Relaxed structures from a DFT study of an O vacancy near the interface of amorphous HfO2 on amorphous In3GaZn2O8

They can include metastable forms and reference structures, such as a clean host or a free molecule. Learned potentials proposed many of the starting structures, and made any amorphous part.

A periodic cell (Ga10Hf40In30O159Zn20, charge +1, net moment 1 μB), relaxed in HSE06:
259
Lattice="11 0 0 0 11 0 0 0 26.6804" pbc="T T T"
O 4.341 5.791 0.329
In 1.718 9.247 0.272
O 5.046 0.035 0.536
O 3.481 8.295 0.719
Ga 0.831 4.078 0.759
O 10.508 5.396 0.916
In 9.644 1.825 0.96
Zn 5.065 1.892 1.115
O 0.413 7.785 1.118
O 7.034 5.316 1.428
Zn 6.905 7.403 1.425
O 7.43 9.677 1.47
O 8.86 7.363 1.565
In 9.611 9.404 1.795
In 1.903 0.946 1.934
O 0.601 2.59 1.914
O 0.697 10.218 1.902
O 1.942 5.071 1.968
In 4.848 9.528 1.967
In 3.661 6.535 2.111
Zn 7.213 0.416 2.305
O 3.559 2.159 2.441
Zn 5.939 4.14 2.441
In 8.899 5.279 2.352
Ga 0.736 6.464 2.406
O 9.234 0.417 2.485
O 6.449 2.292 2.51
O 9.178 3.219 2.776
O 5.38 7.636 2.761
O 3.107 10.415 2.928
Zn 3.023 3.827 3.273
O 2.118 7.367 3.27
O 4.607 5.045 3.443
O 5.761 10.714 3.555
O 10.493 5.982 3.658
In 1.523 9.258 3.7
Zn 4.2 0.852 3.853
O 10.249 9.106 3.889
Zn 7.769 2.446 3.963
In 0 3.356 4.007
O 7.897 5.636 4.243
O 0.647 1.289 4.323
In 9.931 0.123 4.527
In 5.757 6.586 4.661
In 9.223 7.397 4.668
O 1.844 3.999 4.758
O 7.996 0.681 4.938
O 7.265 8.102 4.881
In 6.614 9.941 5.324
O 3.449 1.315 5.514
O 7.065 3.102 5.675
O 9.802 3.679 5.652
O 3.816 6.904 5.679
O 1.83 9.3 5.752
Ga 8.093 4.659 5.851
In 2.586 5.262 6.219
In 1.508 1.106 6.263
O 6.313 5.513 6.346
O 4.725 9.705 6.334
O 10.627 0.017 6.541
Ga 3.334 8.464 6.518
O 9.897 7.9 6.554
Zn 5.502 3.595 6.849
Ga 4.242 0.403 6.913
In 7.618 1.433 6.933
Zn 0.298 9.16 6.98
O 7.429 10.371 7.203
O 5.559 1.571 7.396
O 3.828 4.246 7.477
O 8.801 5.291 7.467
O 1.022 5.477 7.515
In 10.561 3.95 7.675
O 2.726 0.28 7.923
O 0.829 2.225 7.94
Ga 9.149 7.023 7.94
O 9.059 2.296 8.08
Zn 6.37 6.046 8.159
O 2.811 8.09 8.254
In 10.286 0.567 8.581
O 7.537 7.552 8.738
O 6.332 4.074 8.806
O 0.467 9.752 8.876
Zn 1.478 6.691 8.996
In 7.028 9.668 9.079
O 10.4 6.995 9.297
Zn 5.413 1.323 9.4
Zn 2.131 1.911 9.357
In 4.309 4.451 9.509
In 2.613 9.769 9.52
O 5.01 10.39 9.58
O 9.029 10.034 9.749
O 7.275 1.255 9.757
In 8.006 3.335 9.756
O 10.008 4.208 9.815
O 5.266 6.413 9.814
O 3.974 2.449 9.895
O 2.679 5.604 10.285
Ga 10.493 8.778 10.251
O 10.384 1.207 10.539
O 2.3 0.423 10.747
O 1.325 7.993 10.702
Ga 9.797 5.879 10.785
In 7.012 7.067 10.939
In 3.782 7.158 11.122
O 1.656 2.94 11.226
O 7.976 5.259 11.174
O 6.656 9.08 11.155
In 8.496 0.569 11.269
O 9.156 7.634 11.329
O 3.573 9.122 11.533
Ga 5.161 10.114 11.531
In 10.598 3.02 11.613
Zn 0.729 0.362 11.832
O 8.46 2.712 11.835
In 3.554 1.875 11.919
O 10.798 9.654 12.08
O 5.429 0.867 12.238
O 4.14 3.999 12.168
In 2.088 4.736 12.154
O 10.864 5.195 12.178
O 5.447 6.736 12.527
In 1.316 8.281 12.763
Zn 7.962 4.255 12.89
In 9.125 8.773 13.082
O 8.065 10.686 13.051
O 10.827 1.488 13.162
Ga 5.166 5.046 13.216
O 2.627 6.569 13.161
O 2.636 0.992 13.584
O 5.204 9.833 13.663
O 10.707 7.443 13.848
O 1.219 3.904 13.951
Zn 5.878 8.036 13.976
O 7.737 7.755 14.123
Hf 6.363 0.394 14.203
Zn 3.374 10.338 14.321
O 9.058 4.62 14.404
Hf 10.936 5.533 14.357
O 2.235 8.745 14.619
Zn 9.775 0.733 14.705
Hf 1.192 1.996 14.69
O 4.449 5.232 14.921
O 5.26 2.003 15.07
Hf 3.117 6.991 15.295
O 8.062 0.455 15.408
O 0.487 10.959 15.407
O 10.43 2.475 15.631
Zn 8.285 6.711 15.582
O 4.881 7.936 15.663
O 1.493 5.872 15.777
Hf 5.74 3.89 15.896
O 2.486 2.381 16.225
O 10.006 5.92 16.225
O 5.814 10.772 16.154
O 3.108 10.703 16.282
O 7.455 2.819 16.379
Hf 9.226 3.859 16.447
O 6.931 5.438 16.376
Hf 1.353 9.722 16.695
Hf 4.314 1.187 16.84
O 7.63 7.929 17.071
O 2.43 7.815 17.188
Hf 5.797 8.928 17.19
Hf 7.781 0.928 17.329
O 4.633 3.443 17.386
O 10.774 8.28 17.373
O 0.137 4.114 17.592
Hf 0.655 6.408 17.614
O 9.463 10.698 17.683
Hf 2.005 3.318 17.912
O 9.244 2.107 18.221
O 8.637 4.681 18.212
O 5.931 1.288 18.307
Hf 9.036 8.817 18.35
Hf 7.083 6.035 18.357
O 5.307 7.399 18.428
O 4.494 9.901 18.515
O 7.204 10.036 18.494
O 1.284 10.672 18.475
O 3.368 1.875 18.656
O 2.186 5.186 18.692
O 0.904 2.138 19.123
Hf 10.486 0.578 19.236
O 5.986 4.801 19.311
Hf 10.057 3.699 19.436
Hf 5.25 2.991 19.495
O 10.702 5.903 19.489
O 8.343 7.203 19.505
Hf 3.654 8.163 19.451
O 1.55 7.747 19.757
O 10.026 9.497 19.994
Hf 5.891 10.699 20.025
Hf 2.499 0.694 20.099
O 6.843 2.449 20.523
Hf 1.543 5.8 20.629
O 4.523 1.048 20.722
O 9.837 1.963 20.693
O 8.715 4.519 20.721
O 3.649 6.545 20.657
O 2.725 9.746 20.762
O 5.061 9.028 20.905
O 0.637 0.204 21.001
O 0.492 4.012 21.021
Hf 9.313 6.356 21.141
O 4.31 3.696 21.171
Hf 0.715 9.091 21.197
O 7.323 10.621 21.362
O 2.305 1.94 21.719
O 0.122 6.999 21.868
Hf 7.503 3.509 22.014
Hf 0.32 2.164 22.085
O 8.062 7.615 22.106
Hf 4.396 5.506 22.262
O 6.415 5.222 22.396
O 2.259 5.649 22.531
Hf 3.901 9.161 22.626
Hf 4.16 2.16 22.675
Hf 8.22 9.531 22.666
O 1.97 8.577 22.828
O 10.236 9.411 22.794
O 4.219 0.055 23.128
O 8.865 5.358 23.068
O 6.203 2.371 23.259
O 8.909 2.624 23.277
O 4.795 7.389 23.272
O 0.601 0.693 23.718
O 4.038 4.055 23.652
O 0.433 3.264 23.816
Hf 7.28 6.593 23.808
Hf 1.357 6.876 23.828
O 8.627 10.919 24.242
O 7.292 8.653 24.263
O 3.214 1.834 24.571
Hf 9.725 4.226 24.559
Hf 7.548 1.706 24.675
Hf 10.523 10.258 24.69
O 6.146 0.204 24.947
O 10.944 5.922 24.907
O 3.758 9.219 24.85
O 5.765 5.821 25.003
O 2.821 6.319 25.041
O 0.6 8.517 25.241
Hf 4.137 0.133 25.281
Hf 1.173 1.913 25.261
O 8.035 3.519 25.472
O 8.434 6.247 25.476
Hf 3.848 4.351 25.62
Hf 4.5 7.407 25.6
Hf 7.309 9.903 26.078
O 10.857 0.579 26.191
O 10.594 3.128 26.208
O 9.309 9.16 26.215
O 2.161 3.521 26.284
Zn 6.762 4.693 26.307
O 5.265 3.204 26.416
Hf 10.038 7.121 26.366
O 2.383 0.301 26.511
O 7.968 0.972 26.624
O 6.056 8.315 26.553

A periodic cell (Ga10Hf40In30O159Zn20, charge +1, net moment 1 μB), relaxed in HSE06:
259
Lattice="11 0 0 0 11 0 0 0 26.6804" pbc="T T T"
O 4.344 5.788 0.31
In 1.718 9.254 0.269
O 5.059 0.029 0.52
O 3.485 8.297 0.705
Ga 0.826 4.085 0.753
O 10.502 5.402 0.902
In 9.639 1.826 0.956
Zn 5.078 1.889 1.108
O 0.406 7.794 1.111
O 7.038 5.314 1.413
Zn 6.904 7.404 1.411
O 7.421 9.686 1.46
O 8.856 7.368 1.55
In 9.61 9.407 1.79
In 1.906 0.953 1.934
O 0.604 2.596 1.91
O 0.701 10.224 1.897
O 1.942 5.079 1.957
In 4.854 9.532 1.964
In 3.667 6.534 2.098
Zn 7.217 0.409 2.331
In 8.902 5.282 2.347
O 3.568 2.16 2.435
Zn 5.95 4.139 2.437
Ga 0.739 6.475 2.398
O 9.234 0.417 2.482
O 6.458 2.291 2.506
O 5.384 7.636 2.746
O 9.182 3.221 2.772
O 3.114 10.419 2.919
Zn 3.03 3.831 3.264
O 2.125 7.378 3.253
O 4.615 5.048 3.431
O 10.494 5.993 3.646
O 5.764 10.711 3.562
In 1.527 9.265 3.695
Zn 4.204 0.853 3.853
O 10.251 9.109 3.881
Zn 7.777 2.452 3.966
In 0.01 3.353 4.005
O 7.9 5.635 4.237
O 0.658 1.286 4.319
In 9.938 0.124 4.528
O 1.852 4.011 4.748
In 5.765 6.587 4.656
In 9.229 7.4 4.668
O 8.002 0.682 4.94
O 7.272 8.107 4.866
In 6.624 9.94 5.337
O 3.46 1.316 5.517
O 9.815 3.688 5.647
O 7.077 3.105 5.678
O 3.822 6.909 5.663
O 1.84 9.31 5.744
Ga 8.104 4.665 5.853
In 2.597 5.266 6.216
In 1.522 1.094 6.267
O 6.327 5.527 6.349
O 4.735 9.709 6.333
O 10.638 0.014 6.538
Ga 3.344 8.468 6.51
O 9.906 7.906 6.55
Ga 4.256 0.408 6.918
In 7.623 1.432 6.943
Zn 5.52 3.602 6.85
Zn 0.315 9.156 6.984
O 7.435 10.371 7.217
O 5.567 1.575 7.412
O 3.843 4.249 7.47
O 8.817 5.298 7.463
O 1.047 5.475 7.527
In 10.581 3.951 7.673
O 2.746 0.272 7.933
O 0.852 2.223 7.937
Ga 9.16 7.03 7.941
O 9.073 2.3 8.072
Zn 6.393 6.058 8.167
O 2.821 8.085 8.238
In 10.298 0.567 8.576
O 7.553 7.563 8.745
O 6.351 4.082 8.795
O 0.484 9.754 8.873
Zn 1.513 6.682 9.016
In 7.047 9.676 9.108
O 10.418 7 9.288
Zn 5.424 1.322 9.425
Zn 2.16 1.896 9.359
In 4.331 4.456 9.495
In 2.64 9.741 9.534
O 5.038 10.388 9.62
In 8.024 3.344 9.75
O 7.291 1.258 9.763
O 10.03 4.213 9.803
O 5.295 6.412 9.839
O 9.045 10.044 9.763
O 3.996 2.464 9.924
Ga 10.513 8.779 10.243
O 2.719 5.587 10.314
O 10.405 1.222 10.519
O 2.336 0.407 10.744
O 1.345 7.983 10.692
Ga 9.823 5.886 10.777
In 7.031 7.063 10.967
O 1.671 2.916 11.236
O 8.009 5.265 11.165
In 3.832 7.11 11.202
O 6.689 9.08 11.205
In 8.522 0.598 11.286
O 9.177 7.639 11.324
O 3.596 9.087 11.542
In 10.611 3.033 11.6
Ga 5.177 10.107 11.575
Zn 0.752 0.364 11.808
O 8.476 2.732 11.818
In 3.558 1.867 11.952
O 10.829 9.653 12.055
In 2.127 4.697 12.178
O 10.917 5.207 12.151
O 5.435 0.883 12.274
O 4.149 3.96 12.294
O 5.481 6.672 12.593
In 1.331 8.265 12.753
Zn 7.949 4.257 12.888
In 9.146 8.816 13.05
O 10.77 1.451 13.117
O 8.123 10.763 13.108
O 2.64 6.535 13.188
Ga 5.221 4.972 13.346
O 2.595 0.951 13.585
O 5.198 9.841 13.651
O 10.707 7.452 13.828
O 1.197 3.86 13.953
Zn 5.884 8.045 13.979
O 7.754 7.864 14.13
Hf 6.309 0.446 14.261
O 9.122 4.625 14.35
Hf 10.974 5.539 14.322
Zn 3.351 10.298 14.316
Zn 9.668 0.667 14.632
O 2.23 8.7 14.62
Hf 1.086 1.941 14.66
O 4.517 5.212 15.05
O 5.255 2.062 15.204
Hf 3.134 6.97 15.319
O 0.384 10.876 15.372
O 7.983 0.472 15.468
Zn 8.389 6.791 15.507
O 10.319 2.417 15.593
O 4.895 7.925 15.669
O 1.519 5.84 15.771
O 5.7 10.726 16.121
O 7.083 5.489 16.248
O 10.042 5.944 16.184
O 2.286 2.158 16.252
Hf 5.715 3.968 16.269
O 3.054 10.615 16.275
O 7.451 2.86 16.443
Hf 9.22 3.894 16.388
Hf 1.291 9.712 16.691
Hf 4.202 1.155 16.808
O 7.642 7.925 17.076
O 2.428 7.781 17.215
Hf 5.789 8.932 17.185
O 4.16 3.378 17.346
Hf 7.774 0.982 17.371
O 10.757 8.261 17.394
O 0.137 4.099 17.544
Hf 0.656 6.371 17.596
O 9.45 10.715 17.707
Hf 2.022 3.269 17.878
O 8.698 4.738 18.174
Hf 7.164 6.077 18.216
O 5.873 1.317 18.258
O 9.236 2.115 18.265
O 5.961 4.517 18.423
O 5.341 7.365 18.435
Hf 9.04 8.838 18.361
O 4.482 9.857 18.516
O 7.177 10.059 18.485
O 1.239 10.662 18.488
O 3.317 1.746 18.677
O 2.148 5.167 18.701
O 0.886 2.154 19.158
Hf 10.471 0.594 19.256
Hf 5.14 2.946 19.429
Hf 10.073 3.712 19.415
Hf 3.639 8.132 19.425
O 10.704 5.903 19.487
O 8.34 7.21 19.494
O 1.552 7.741 19.783
O 10.001 9.492 20.022
Hf 5.856 10.659 20.023
Hf 2.462 0.67 20.139
O 6.783 2.63 20.448
Hf 1.538 5.786 20.617
O 3.671 6.523 20.634
O 4.538 1.062 20.723
O 9.81 1.983 20.715
O 8.681 4.548 20.662
O 2.721 9.732 20.767
O 5.055 9.014 20.911
O 0.61 0.202 21.03
O 0.454 4.029 21.047
O 4.303 3.762 21.093
Hf 9.31 6.362 21.119
Hf 0.701 9.079 21.206
O 7.309 10.649 21.341
O 2.301 1.96 21.727
O 0.111 7.003 21.873
Hf 7.518 3.541 22.002
Hf 0.298 2.18 22.094
O 8.066 7.626 22.093
O 6.404 5.251 22.323
Hf 4.378 5.534 22.278
O 2.254 5.661 22.524
Hf 3.888 9.17 22.626
Hf 8.219 9.546 22.643
Hf 4.161 2.171 22.653
O 1.96 8.586 22.838
O 10.23 9.408 22.802
O 8.834 5.335 23.043
O 4.205 0.069 23.114
O 6.213 2.384 23.216
O 8.928 2.626 23.271
O 4.791 7.403 23.266
O 4.039 4.048 23.626
O 0.595 0.702 23.723
O 0.439 3.277 23.824
Hf 7.272 6.61 23.786
Hf 1.343 6.881 23.821
O 7.286 8.67 24.236
O 8.624 10.929 24.223
O 3.221 1.849 24.562
Hf 9.721 4.229 24.553
Hf 7.55 1.715 24.655
Hf 10.515 10.264 24.69
O 3.76 9.229 24.842
O 6.142 0.221 24.925
O 10.931 5.928 24.897
O 5.755 5.813 24.965
O 2.82 6.317 25.021
O 0.593 8.521 25.242
Hf 4.136 0.146 25.273
Hf 1.171 1.916 25.263
O 8.425 6.266 25.448
O 8.023 3.53 25.452
Hf 3.844 4.345 25.603
Hf 4.496 7.41 25.59
Hf 7.299 9.918 26.069
O 10.858 0.581 26.195
O 10.585 3.13 26.204
O 9.297 9.17 26.206
O 2.157 3.53 26.277
Zn 6.751 4.701 26.292
O 5.261 3.201 26.403
Hf 10.028 7.13 26.358
O 2.388 0.311 26.506
O 6.065 8.306 26.529
O 7.97 0.98 26.6

A periodic cell (Ga10Hf40In30O159Zn20), relaxed in HSE06:
259
Lattice="11 0 0 0 11 0 0 0 26.6804" pbc="T T T"
O 4.339 5.789 0.323
In 1.716 9.245 0.264
O 5.04 0.035 0.53
O 3.481 8.295 0.713
Ga 0.832 4.077 0.754
O 10.507 5.395 0.914
In 9.643 1.824 0.958
Zn 5.071 1.891 1.115
O 0.41 7.786 1.112
O 7.037 5.314 1.427
Zn 6.902 7.4 1.42
O 7.426 9.682 1.468
O 8.856 7.363 1.557
In 9.609 9.404 1.794
In 1.909 0.946 1.926
O 0.604 2.587 1.911
O 0.697 10.219 1.894
O 1.941 5.072 1.963
In 4.85 9.53 1.963
In 3.662 6.535 2.104
Zn 7.216 0.415 2.325
O 3.563 2.158 2.445
Zn 5.944 4.141 2.448
In 8.902 5.281 2.358
Ga 0.735 6.466 2.401
O 9.234 0.417 2.487
O 6.457 2.295 2.511
O 9.182 3.219 2.778
O 5.379 7.637 2.756
O 3.107 10.415 2.924
Zn 3.026 3.83 3.275
O 2.118 7.375 3.258
O 4.608 5.05 3.44
O 5.758 10.714 3.559
O 10.491 5.998 3.654
In 1.517 9.263 3.697
Zn 4.192 0.846 3.867
O 10.243 9.11 3.885
Zn 7.772 2.456 3.977
In 0.007 3.347 4.017
O 7.897 5.641 4.246
O 0.65 1.283 4.33
In 9.927 0.125 4.538
In 5.753 6.596 4.668
In 9.221 7.402 4.677
O 1.847 4.014 4.755
O 7.993 0.691 4.947
O 7.263 8.115 4.87
In 6.613 9.951 5.339
O 3.448 1.305 5.529
O 9.803 3.684 5.65
O 7.063 3.111 5.686
O 3.808 6.915 5.674
O 1.819 9.314 5.745
Ga 8.093 4.666 5.861
In 2.587 5.266 6.235
In 1.509 1.08 6.28
O 4.722 9.706 6.335
O 6.318 5.531 6.351
O 10.618 0.018 6.549
Ga 3.323 8.475 6.519
O 9.895 7.904 6.559
Ga 4.243 0.4 6.939
Zn 5.507 3.607 6.886
In 7.616 1.445 6.96
Zn 0.296 9.163 6.997
O 7.427 10.38 7.215
O 5.555 1.578 7.402
O 3.834 4.273 7.5
O 8.81 5.294 7.468
O 1.017 5.483 7.517
In 10.565 3.95 7.69
O 2.722 0.254 7.932
O 0.839 2.223 7.942
Ga 9.154 7.023 7.952
O 9.069 2.313 8.083
Zn 6.354 6.06 8.171
O 2.774 8.1 8.24
In 10.281 0.586 8.598
O 7.541 7.556 8.733
O 6.329 4.088 8.812
O 0.448 9.768 8.883
Zn 1.474 6.693 9.018
In 7.036 9.652 9.092
O 10.406 7.006 9.303
Zn 5.423 1.338 9.418
Zn 2.113 1.919 9.388
In 4.305 4.463 9.548
In 2.587 9.752 9.55
O 5.041 10.404 9.574
O 7.283 1.323 9.763
In 8.015 3.391 9.794
O 10.036 4.218 9.821
O 5.257 6.425 9.814
O 9.019 10.067 9.763
O 3.966 2.452 9.889
O 2.666 5.631 10.3
Ga 10.482 8.796 10.271
O 10.395 1.24 10.55
O 1.308 8.04 10.719
O 2.305 0.427 10.755
Ga 9.8 5.891 10.801
In 7.002 7.044 10.966
O 8.008 5.266 11.154
In 3.799 7.137 11.193
O 6.652 9.06 11.161
In 8.499 0.625 11.276
O 1.647 2.943 11.25
O 9.162 7.659 11.332
O 3.583 9.121 11.519
Ga 5.166 10.112 11.523
In 10.587 3.058 11.659
Zn 0.732 0.388 11.837
In 3.567 1.904 11.931
O 8.478 2.744 11.869
O 10.786 9.687 12.101
O 5.427 0.864 12.23
O 4.134 4.031 12.154
In 2.116 4.737 12.182
O 10.904 5.235 12.177
O 5.433 6.71 12.532
In 1.29 8.305 12.792
Zn 7.749 4.192 12.996
O 8.04 10.701 13.027
In 9.103 8.799 13.08
O 10.825 1.493 13.182
Ga 5.381 4.919 13.196
O 2.587 6.596 13.182
O 2.642 0.995 13.586
O 5.204 9.829 13.667
O 10.676 7.472 13.866
O 1.212 3.906 13.968
Zn 5.859 8.007 13.958
O 7.726 7.783 14.134
Hf 6.366 0.386 14.194
Hf 10.934 5.55 14.346
Zn 3.377 10.334 14.321
O 9.128 4.578 14.385
Zn 9.79 0.722 14.724
Hf 1.199 1.996 14.692
O 2.241 8.741 14.652
O 4.435 5.237 14.893
O 5.251 1.98 15.058
Hf 3.153 6.929 15.267
O 8.075 0.415 15.399
O 0.505 10.942 15.404
Zn 8.292 6.714 15.563
O 10.446 2.437 15.672
O 4.88 7.939 15.658
Hf 5.758 3.904 15.817
O 1.495 5.889 15.791
O 2.494 2.393 16.224
O 10.003 5.931 16.232
O 5.833 10.775 16.165
O 7.474 2.803 16.345
O 3.124 10.719 16.285
Hf 9.237 3.856 16.416
O 6.947 5.431 16.361
Hf 1.389 9.707 16.674
Hf 4.336 1.211 16.825
O 7.631 7.922 17.067
O 2.472 7.806 17.244
Hf 5.799 8.922 17.177
Hf 7.78 0.919 17.311
O 4.686 3.429 17.351
O 10.789 8.281 17.371
O 0.131 4.113 17.592
Hf 0.657 6.413 17.616
O 9.465 10.687 17.671
Hf 1.994 3.314 17.907
O 9.235 2.083 18.237
O 8.628 4.656 18.201
O 5.938 1.28 18.308
Hf 7.083 6.023 18.339
Hf 9.039 8.809 18.334
O 5.306 7.387 18.414
O 4.493 9.885 18.513
O 7.209 10.024 18.495
O 1.293 10.663 18.468
O 3.374 1.896 18.656
O 2.185 5.176 18.699
O 0.9 2.126 19.114
Hf 10.486 0.564 19.223
O 5.983 4.81 19.323
Hf 10.043 3.684 19.423
Hf 3.622 8.141 19.388
Hf 5.254 2.993 19.468
O 10.692 5.888 19.491
O 8.343 7.19 19.493
O 1.518 7.729 19.75
O 10.02 9.488 19.989
Hf 5.89 10.683 20.016
Hf 2.502 0.68 20.073
O 6.837 2.452 20.519
Hf 1.532 5.787 20.625
O 3.632 6.551 20.646
O 4.522 1.036 20.711
O 9.839 1.947 20.694
O 8.715 4.509 20.721
O 2.723 9.724 20.738
O 5.067 9.022 20.897
O 0.643 0.192 20.992
O 0.49 3.997 21.016
Hf 9.307 6.349 21.128
O 4.307 3.688 21.156
Hf 0.713 9.082 21.185
O 7.322 10.624 21.362
O 2.308 1.928 21.703
O 0.112 6.987 21.872
Hf 7.494 3.505 22.008
Hf 0.326 2.153 22.068
O 8.057 7.611 22.099
Hf 4.391 5.499 22.234
O 6.409 5.219 22.391
O 2.257 5.64 22.527
Hf 3.905 9.149 22.594
Hf 4.157 2.151 22.655
Hf 8.217 9.527 22.657
O 1.968 8.569 22.816
O 10.232 9.408 22.789
O 4.216 0.043 23.116
O 8.857 5.355 23.067
O 6.197 2.366 23.257
O 8.898 2.621 23.276
O 4.792 7.379 23.265
O 4.037 4.053 23.639
O 0.603 0.686 23.713
O 0.426 3.255 23.808
Hf 7.274 6.591 23.799
Hf 1.354 6.873 23.817
O 8.623 10.916 24.238
O 7.287 8.651 24.257
Hf 9.721 4.221 24.55
O 3.211 1.828 24.557
Hf 7.544 1.706 24.67
Hf 10.52 10.256 24.682
O 3.754 9.213 24.842
O 6.143 0.201 24.943
O 10.941 5.918 24.902
O 5.764 5.817 25.001
O 2.817 6.317 25.036
O 0.596 8.515 25.235
Hf 4.134 0.126 25.267
Hf 1.171 1.91 25.253
O 8.034 3.517 25.473
O 8.428 6.251 25.472
Hf 3.85 4.35 25.606
Hf 4.497 7.406 25.589
Hf 7.307 9.903 26.074
O 10.854 0.579 26.184
O 10.595 3.128 26.205
O 9.306 9.16 26.212
O 2.162 3.521 26.275
Zn 6.761 4.692 26.307
O 5.263 3.202 26.412
Hf 10.034 7.118 26.36
O 2.381 0.3 26.503
O 7.968 0.971 26.617
O 6.054 8.313 26.55
